Relaxed structures: Ibam Ba2ZnSb2(010) on R-3m Sb2Te2Se(0001)

3 cells of Ba2ZnSb2(010) on 10 of Sb2Te2Se(0001), with [100] along [10-10]; the film is strained by +0.9% and +0.4% in the plane and −0.1% along its normal. The learned potential PET-MAD placed the film on the substrate, for up to three pairs of terminations. DFT then relaxed up to 6 Å on each side of the interface, with the rest of the substrate held and the rest of the film rigid, and the same atoms of each slab alone.

The interface (48 Ba, 108 Sb, 30 Se, 60 Te and 24 Zn atoms), relaxed in r2SCAN+rVV10:
270
Lattice="0 7.273 0 -20.9954 0 0 0 0 69.12" pbc="T T F"
Te -18.891 3.635 6.859
Te -14.692 3.635 6.859
Te -10.493 3.635 6.859
Te -6.294 3.635 6.859
Te -2.095 3.635 6.859
Te -20.99 7.272 6.859
Te -16.791 7.272 6.859
Te -12.592 7.272 6.859
Te -8.393 7.272 6.859
Te -4.194 7.272 6.859
Sb -18.892 1.214 8.582
Sb -14.693 1.214 8.582
Sb -10.494 1.214 8.582
Sb -6.295 1.214 8.582
Sb -2.096 1.214 8.582
Sb -20.992 4.85 8.582
Sb -16.793 4.85 8.582
Sb -12.594 4.85 8.582
Sb -8.395 4.85 8.582
Sb -4.195 4.85 8.582
Se -20.989 2.427 10.379
Se -16.79 2.427 10.379
Se -12.591 2.427 10.379
Se -8.392 2.427 10.379
Se -4.193 2.427 10.379
Se -18.89 6.063 10.379
Se -14.691 6.063 10.379
Se -10.492 6.063 10.379
Se -6.293 6.063 10.379
Se -2.094 6.063 10.379
Sb -16.796 0 12.173
Sb -12.597 0 12.173
Sb -8.398 0 12.173
Sb -4.199 0 12.173
Sb 0 0 12.173
Sb -18.896 3.636 12.173
Sb -14.697 3.636 12.173
Sb -10.498 3.636 12.173
Sb -6.299 3.636 12.173
Sb -2.099 3.636 12.173
Te -18.896 1.212 13.907
Te -14.697 1.212 13.907
Te -10.498 1.212 13.907
Te -6.299 1.212 13.907
Te -2.099 1.212 13.907
Te -16.796 4.849 13.907
Te -12.597 4.849 13.907
Te -8.398 4.849 13.907
Te -4.199 4.849 13.907
Te 0 4.849 13.907
Te -16.796 2.424 17.016
Te -12.597 2.424 17.016
Te -8.398 2.424 17.016
Te -4.199 2.424 17.016
Te 0 2.424 17.016
Te -18.896 6.061 17.016
Te -14.697 6.061 17.016
Te -10.498 6.061 17.016
Te -6.299 6.061 17.016
Te -2.099 6.061 17.016
Sb -16.796 0 18.75
Sb -12.597 0 18.75
Sb -8.398 0 18.75
Sb -4.199 0 18.75
Sb 0 0 18.75
Sb -18.896 3.636 18.75
Sb -14.697 3.636 18.75
Sb -10.498 3.636 18.75
Sb -6.299 3.636 18.75
Sb -2.099 3.636 18.75
Se -18.896 1.212 20.532
Se -14.697 1.212 20.532
Se -10.498 1.212 20.532
Se -6.299 1.212 20.532
Se -2.099 1.212 20.532
Se -16.796 4.849 20.532
Se -12.597 4.849 20.532
Se -8.398 4.849 20.532
Se -4.199 4.849 20.532
Se 0 4.849 20.532
Sb -16.796 2.424 22.313
Sb -12.597 2.424 22.313
Sb -8.398 2.424 22.313
Sb -4.199 2.424 22.313
Sb 0 2.424 22.313
Sb -18.896 6.061 22.313
Sb -14.697 6.061 22.313
Sb -10.498 6.061 22.313
Sb -6.299 6.061 22.313
Sb -2.099 6.061 22.313
Te -16.796 0 24.047
Te -12.597 0 24.047
Te -8.398 0 24.047
Te -4.199 0 24.047
Te 0 0 24.047
Te -18.896 3.636 24.047
Te -14.697 3.636 24.047
Te -10.498 3.636 24.047
Te -6.299 3.636 24.047
Te -2.099 3.636 24.047
Te -18.896 1.212 27.157
Te -14.697 1.212 27.157
Te -10.498 1.212 27.157
Te -6.299 1.212 27.157
Te -2.099 1.212 27.157
Te -16.796 4.849 27.157
Te -12.597 4.849 27.157
Te -8.398 4.849 27.157
Te -4.199 4.849 27.157
Te 0 4.849 27.157
Sb -16.796 2.424 28.891
Sb -12.597 2.424 28.891
Sb -8.398 2.424 28.891
Sb -4.199 2.424 28.891
Sb 0 2.424 28.891
Sb -18.896 6.061 28.891
Sb -14.697 6.061 28.891
Sb -10.498 6.061 28.891
Sb -6.299 6.061 28.891
Sb -2.099 6.061 28.891
Se -16.779 0.025 30.719
Se -4.226 0.007 30.703
Se -0.002 0.014 30.69
Se -18.853 3.612 30.695
Se -14.736 3.642 30.691
Se -10.487 3.601 30.723
Se -2.133 3.598 30.71
Se -6.281 3.662 30.695
Se -12.6 7.269 30.689
Se -8.384 7.264 30.691
Sb -14.684 1.117 32.419
Sb -6.305 1.094 32.395
Sb -18.904 1.168 32.446
Sb -16.799 4.802 32.443
Sb -10.495 1.241 32.483
Sb -2.104 1.211 32.458
Sb -4.189 4.82 32.475
Sb -12.581 4.891 32.522
Sb -8.417 4.857 32.504
Sb -0.007 4.921 32.539
Te -16.776 2.361 34.154
Te -12.551 2.449 34.217
Te -8.405 2.412 34.219
Te -4.231 2.374 34.185
Te -0.025 2.464 34.173
Te -18.927 6.049 34.301
Te -14.685 6.024 34.279
Te -6.302 6.01 34.265
Te -10.508 6.087 34.289
Te -2.071 6.069 34.304
Ba -20.659 0.742 37.229
Ba -13.708 0.809 37.216
Ba -6.66 0.861 37.184
Ba -10.199 3.873 37.169
Ba -3.139 3.928 37.219
Ba -17.196 3.966 37.252
Sb -6.673 4.484 37.635
Sb -17.175 0.23 37.661
Sb -10.175 0.248 37.655
Sb -3.181 0.237 37.656
Sb -20.669 4.485 37.677
Sb -13.686 4.487 37.654
Zn -8.428 5.997 39.148
Zn -18.923 5.998 39.227
Zn -15.42 5.999 39.204
Zn -11.917 5.994 39.166
Zn -4.937 6.002 39.167
Zn -1.436 5.998 39.209
Sb -20.68 0.213 40.749
Sb -13.663 0.213 40.731
Sb -6.684 0.217 40.712
Sb -10.171 4.495 40.707
Sb -3.19 4.506 40.735
Sb -17.169 4.511 40.758
Ba -17.169 0.902 41.105
Ba -10.17 0.883 41.102
Ba -3.192 0.894 41.103
Ba -20.68 3.818 41.107
Ba -13.664 3.828 41.099
Ba -6.684 3.835 41.092
Ba -20.675 0.196 44.302
Ba -13.677 0.196 44.302
Ba -6.678 0.196 44.302
Ba -17.176 4.519 44.303
Ba -10.177 4.519 44.303
Ba -3.179 4.519 44.303
Sb -17.176 0.873 44.675
Sb -10.178 0.873 44.675
Sb -3.179 0.873 44.675
Sb -20.676 3.843 44.675
Sb -13.677 3.843 44.675
Sb -6.679 3.843 44.675
Zn -18.927 2.359 46.236
Zn -15.425 2.356 46.237
Zn -11.929 2.359 46.236
Zn -8.427 2.356 46.237
Zn -4.93 2.359 46.236
Zn -1.428 2.356 46.237
Sb -20.675 0.873 47.798
Sb -13.677 0.873 47.798
Sb -6.678 0.873 47.798
Sb -17.176 3.842 47.798
Sb -10.178 3.842 47.798
Sb -3.179 3.842 47.798
Ba -17.176 0.196 48.17
Ba -10.178 0.196 48.17
Ba -3.179 0.196 48.17
Ba -20.675 4.52 48.17
Ba -13.677 4.52 48.17
Ba -6.678 4.52 48.17
Ba -20.675 0.883 51.381
Ba -13.677 0.883 51.381
Ba -6.678 0.883 51.381
Ba -17.176 3.833 51.38
Ba -10.178 3.833 51.38
Ba -3.179 3.833 51.38
Sb -17.177 0.206 51.752
Sb -10.178 0.206 51.752
Sb -3.18 0.206 51.752
Sb -20.676 4.509 51.753
Sb -13.677 4.509 51.753
Sb -6.679 4.509 51.753
Zn -18.924 5.992 53.315
Zn -15.428 5.996 53.314
Zn -11.926 5.992 53.315
Zn -8.43 5.996 53.314
Zn -4.927 5.992 53.315
Zn -1.431 5.996 53.314
Sb -20.675 0.206 54.875
Sb -13.677 0.206 54.875
Sb -6.678 0.206 54.875
Sb -17.176 4.509 54.876
Sb -10.177 4.509 54.876
Sb -3.179 4.509 54.876
Ba -17.176 0.883 55.248
Ba -10.178 0.883 55.248
Ba -3.179 0.883 55.248
Ba -20.676 3.833 55.248
Ba -13.677 3.833 55.248
Ba -6.679 3.833 55.248
Ba -20.669 0.18 58.415
Ba -13.671 0.18 58.415
Ba -6.673 0.18 58.415
Ba -17.173 4.545 58.412
Ba -10.175 4.545 58.412
Ba -3.176 4.545 58.412
Sb -17.17 0.877 58.816
Sb -10.172 0.877 58.816
Sb -3.173 0.877 58.816
Sb -20.67 3.85 58.814
Sb -13.671 3.85 58.814
Sb -6.673 3.85 58.814
Zn -18.922 2.367 60.33
Zn -15.423 2.369 60.328
Zn -11.923 2.367 60.33
Zn -8.424 2.369 60.328
Zn -4.925 2.367 60.33
Zn -1.426 2.369 60.328
Sb -20.671 0.883 61.897
Sb -13.672 0.883 61.897
Sb -6.674 0.883 61.897
Sb -17.172 3.856 61.897
Sb -10.174 3.856 61.897
Sb -3.175 3.856 61.897
Ba -17.171 0.269 62.23
Ba -10.172 0.269 62.23
Ba -3.174 0.269 62.23
Ba -20.672 4.463 62.232
Ba -13.674 4.463 62.232
Ba -6.675 4.463 62.232

The strained slab of Ibam Ba2ZnSb2(010) alone (48 Ba, 48 Sb and 24 Zn atoms), relaxed in r2SCAN+rVV10:
120
Lattice="0 7.273 0 -20.9954 0 0 0 0 38.4" pbc="T T F"
Ba -20.671 0.818 6.756
Ba -13.674 0.82 6.756
Ba -6.674 0.82 6.756
Ba -17.173 3.909 6.756
Ba -10.174 3.908 6.756
Ba -3.175 3.908 6.756
Sb -20.672 4.498 7.05
Sb -13.673 4.498 7.049
Sb -6.675 4.498 7.049
Sb -17.173 0.231 7.051
Sb -10.174 0.231 7.05
Sb -3.175 0.231 7.051
Zn -18.922 6 8.62
Zn -15.422 6.001 8.619
Zn -11.923 6.001 8.618
Zn -8.424 6.001 8.617
Zn -4.925 6 8.618
Zn -1.426 6.001 8.619
Sb -20.672 0.212 10.173
Sb -13.673 0.212 10.172
Sb -6.675 0.212 10.172
Sb -17.172 4.514 10.172
Sb -10.174 4.515 10.172
Sb -3.176 4.514 10.172
Ba -17.172 0.892 10.523
Ba -10.174 0.891 10.523
Ba -3.177 0.891 10.524
Ba -20.672 3.833 10.521
Ba -13.673 3.835 10.521
Ba -6.676 3.835 10.521
Ba -20.678 0.197 13.73
Ba -13.679 0.197 13.73
Ba -6.681 0.197 13.73
Ba -17.178 4.52 13.73
Ba -10.18 4.52 13.73
Ba -3.181 4.52 13.73
Sb -17.179 0.873 14.103
Sb -10.18 0.873 14.103
Sb -3.182 0.873 14.103
Sb -20.678 3.843 14.102
Sb -13.68 3.843 14.102
Sb -6.681 3.843 14.102
Zn -18.93 2.36 15.664
Zn -15.427 2.356 15.665
Zn -11.931 2.36 15.664
Zn -8.429 2.356 15.665
Zn -4.933 2.36 15.664
Zn -1.431 2.356 15.665
Sb -20.677 0.873 17.226
Sb -13.679 0.873 17.226
Sb -6.68 0.873 17.226
Sb -17.178 3.843 17.225
Sb -10.18 3.843 17.225
Sb -3.181 3.843 17.225
Ba -17.179 0.196 17.598
Ba -10.18 0.196 17.598
Ba -3.182 0.196 17.598
Ba -20.678 4.52 17.598
Ba -13.679 4.52 17.598
Ba -6.681 4.52 17.598
Ba -20.677 0.883 20.808
Ba -13.679 0.883 20.808
Ba -6.68 0.883 20.808
Ba -17.178 3.833 20.808
Ba -10.18 3.833 20.808
Ba -3.182 3.833 20.808
Sb -17.179 0.207 21.18
Sb -10.181 0.207 21.18
Sb -3.182 0.207 21.18
Sb -20.678 4.51 21.18
Sb -13.679 4.51 21.18
Sb -6.681 4.51 21.18
Zn -18.927 5.993 22.742
Zn -15.431 5.996 22.741
Zn -11.928 5.993 22.742
Zn -8.432 5.996 22.741
Zn -4.93 5.993 22.742
Zn -1.434 5.996 22.741
Sb -20.678 0.206 24.303
Sb -13.679 0.206 24.303
Sb -6.681 0.206 24.303
Sb -17.178 4.509 24.304
Sb -10.18 4.509 24.304
Sb -3.181 4.509 24.304
Ba -17.179 0.884 24.675
Ba -10.18 0.884 24.675
Ba -3.182 0.884 24.675
Ba -20.678 3.833 24.675
Ba -13.68 3.833 24.675
Ba -6.681 3.833 24.675
Ba -20.672 0.18 27.842
Ba -13.673 0.18 27.842
Ba -6.675 0.18 27.842
Ba -17.176 4.545 27.839
Ba -10.177 4.545 27.839
Ba -3.179 4.545 27.839
Sb -17.173 0.878 28.243
Sb -10.174 0.878 28.243
Sb -3.176 0.878 28.243
Sb -20.672 3.851 28.242
Sb -13.674 3.851 28.242
Sb -6.675 3.851 28.242
Zn -18.924 2.368 29.757
Zn -15.425 2.369 29.755
Zn -11.926 2.368 29.757
Zn -8.427 2.369 29.755
Zn -4.927 2.368 29.757
Zn -1.428 2.369 29.755
Sb -20.673 0.884 31.325
Sb -13.675 0.884 31.325
Sb -6.676 0.884 31.325
Sb -17.174 3.857 31.325
Sb -10.176 3.857 31.325
Sb -3.177 3.857 31.325
Ba -17.173 0.27 31.658
Ba -10.175 0.27 31.658
Ba -3.176 0.27 31.658
Ba -20.674 4.463 31.66
Ba -13.676 4.463 31.66
Ba -6.678 4.463 31.66
